Relaxed point defects in BaSi7N10 (Pc)

Each is one defect in a periodic cell, named by the atoms that it adds and removes. Nearby atoms may have rearranged, and its site needn't be the most stable one. Unless it was free, the lattice is the bulk crystal's, which may come from another functional.

One Si vacancy (Ba4N40Si27), relaxed in r2SCAN:
71
Lattice="6.8723 -6.7175 0.0007 6.8723 6.7175 0.0007 -16.4345 0 9.2411" pbc="T T T"
Ba 6.855 0.604 0.027
N 3.532 0.76 0.026
N 10.331 0.806 0.001
N 7.267 -2.665 0.385
N 7.296 4.257 0.408
Si 5.582 -2.682 0.906
Si 5.601 4.165 0.929
N 2.76 -3.557 1.375
N 5.077 -1.17 1.356
Si 10.563 -0.165 1.435
N 2.77 3.036 1.417
N 5.104 5.693 1.399
Si 3.807 -0.119 1.555
Si 1.545 -2.397 1.734
Si 1.534 4.203 1.685
N 9.029 -0.932 1.823
N 5.392 -3.886 2.159
N 2.266 -0.857 2.154
N 5.451 3.005 2.198
Si 3.772 -4.153 2.657
Si 3.848 2.538 2.693
N -3.361 0.887 2.826
N 4.072 0.892 2.872
N 0.545 -5.644 3.129
N 0.818 -2.807 3.248
Si -4.94 0.166 3.168
N 0.805 3.857 3.23
Si -0.248 -4.191 3.364
N 2.089 -0.095 3.371
Si -0.241 2.383 3.356
N -3.445 -3.354 4.153
N -3.435 3.337 4.154
Si 1.969 -2.583 4.475
Si -4.924 -2.525 4.479
N 2.145 -0.807 4.512
N -4.736 -0.8 4.616
Ba -1.393 -0.668 4.586
Ba -1.276 6.074 4.579
N -0.965 -4.087 5.003
N -0.976 2.633 5.029
Si -2.644 -4.068 5.538
Si -2.633 2.626 5.558
N -3.133 -5.599 6.026
N -5.442 -3.116 6.009
Si 2.359 0.225 6.022
N -3.152 1.105 6.046
N -5.447 3.606 5.995
Si -4.53 0.177 6.054
Si -6.695 -4.25 6.291
Si -6.708 2.466 6.289
N -6.083 0.898 6.436
N 0.804 0.891 6.408
N -2.804 -2.836 6.815
N -2.798 3.847 6.818
Si -4.444 -2.556 7.303
Si -4.431 4.149 7.286
N -11.539 -0.881 7.383
N -4.689 -0.87 7.459
N -7.677 -1.077 7.791
Si -13.118 -0.175 7.8
Si -6.289 -0.173 7.803
N -7.412 2.825 7.846
N -7.658 5.681 7.754
N -7.374 -3.935 7.867
Si -8.435 -2.544 8.006
Si -8.441 4.233 8
N -11.665 -3.387 8.747
N -11.65 3.386 8.801
Ba -9.609 -6.011 9.119
Si -13.102 2.478 9.137
Si -6.278 2.517 9.106
